Relaxed structures: P-4m2 Si3Ge(110) [diamond structure (100)] on Fm-3m AgCl(100)

1 cell of Si3Ge(110) on 2 of AgCl(100), with [001] along [001]; the film is strained by +0.6% and +0.1% in the plane and −0.3% along its normal. The learned potential PET-MAD placed the film on the substrate, for up to three pairs of terminations. DFT then relaxed up to 6 Å on each side of the interface, with the rest of the substrate held and the rest of the film rigid, and the same atoms of each slab alone.

The interface (Ag16Cl16Ge9H4Si27), relaxed in r2SCAN+rVV10:
72
Lattice="3.8906 3.8906 0 -3.8906 3.8906 0 0 0 60.48" pbc="T T F"
Cl 0.009 0.025 6.746
Cl 0.009 3.916 6.746
Ag -1.936 1.965 6.956
Ag 1.954 1.965 6.956
Ag -3.868 3.911 9.526
Ag 0.022 3.911 9.526
Cl -1.923 1.969 9.655
Cl 1.968 1.969 9.655
Cl 0 0 12.374
Ag -1.945 1.945 12.374
Ag 1.945 1.945 12.374
Cl 0 3.891 12.374
Ag 0 0 15.125
Cl -1.945 1.945 15.125
Cl 1.945 1.945 15.125
Ag 0 3.891 15.125
Cl 0 0 17.876
Ag -1.945 1.945 17.876
Ag 1.945 1.945 17.876
Cl 0 3.891 17.876
Ag 0 0 20.627
Cl -1.945 1.945 20.627
Cl 1.945 1.945 20.627
Ag 0 3.891 20.627
Ag -2.043 2.137 23.282
Cl -0.041 3.964 23.32
Ag 1.991 2.091 23.435
Cl -0.055 0.225 23.545
Cl 1.497 5.838 25.854
Ag 3.504 3.923 26.208
Cl -1.513 4.843 27.04
Ag -1.19 2.026 28.076
Si 2.609 2.76 28.188
Si 0.682 2.503 29.61
Ge 0.655 6.369 29.624
Si 0.633 4.408 30.983
Si -3.143 4.452 30.953
Ge 2.639 4.436 32.317
Si -1.264 4.431 32.383
Si -1.238 2.492 33.721
Si -1.285 6.375 33.714
Si 0.682 2.489 35.099
Ge 0.684 6.379 35.079
Si -3.178 4.446 36.452
Si 0.653 4.423 36.453
Si -1.263 4.435 37.826
Ge 2.629 4.434 37.807
Si -1.233 2.501 39.179
Si -1.293 6.368 39.181
Ge 0.684 6.379 40.534
Si 0.682 2.489 40.554
Si -3.178 4.446 41.907
Si 0.653 4.423 41.908
Si -1.263 4.435 43.281
Ge 2.629 4.434 43.262
Si -1.233 2.501 44.635
Si -1.293 6.368 44.636
Si 0.682 2.489 46.009
Ge 0.684 6.379 45.989
Si 0.663 4.413 47.357
Si -3.186 4.458 47.369
Si -1.252 4.438 48.718
Ge 2.62 4.438 48.735
Si -1.257 2.527 50.094
Si -1.267 6.35 50.093
Si 0.684 2.434 51.408
Ge 0.682 6.483 51.46
H 0.712 3.605 52.321
H 0.714 5.311 52.436
Si -3.247 4.5 52.821
H -0.58 0.61 53.671
H -2.054 4.499 53.712

The strained slab of P-4m2 Si3Ge(110) [diamond structure (100)] alone (Ge9H4Si27), relaxed in r2SCAN+rVV10:
40
Lattice="3.8906 3.8906 0 -3.8906 3.8906 0 0 0 40.32" pbc="T T F"
Si -1.397 5.309 7.542
Ge 0.139 6.386 8.951
Si 1.153 2.484 9.057
Si -3.265 4.442 10.315
Si 0.678 4.44 10.306
Si -1.292 4.373 11.658
Ge 2.596 4.502 11.738
Si -1.318 6.349 13.024
Si -1.263 2.531 13.119
Si 0.654 2.49 14.448
Ge 0.655 6.38 14.428
Si -3.206 4.447 15.801
Si 0.624 4.424 15.802
Si -1.291 4.436 17.175
Ge 2.601 4.435 17.156
Si -1.261 2.502 18.529
Si -1.321 6.369 18.53
Si 0.654 2.49 19.903
Ge 0.655 6.38 19.883
Si -3.206 4.447 21.256
Si 0.624 4.424 21.257
Si -1.291 4.436 22.63
Ge 2.601 4.435 22.611
Si -1.261 2.502 23.984
Si -1.321 6.369 23.985
Ge 0.655 6.38 25.338
Si 0.654 2.49 25.358
Si 0.634 4.414 26.706
Si -3.215 4.459 26.718
Si -1.28 4.439 28.067
Ge 2.591 4.439 28.084
Si -1.286 2.528 29.443
Si -1.295 6.351 29.442
Si 0.655 2.436 30.757
Ge 0.654 6.484 30.809
H 0.684 3.606 31.67
H 0.686 5.312 31.785
Si -3.276 4.501 32.17
H -0.608 0.611 33.02
H -2.083 4.5 33.062
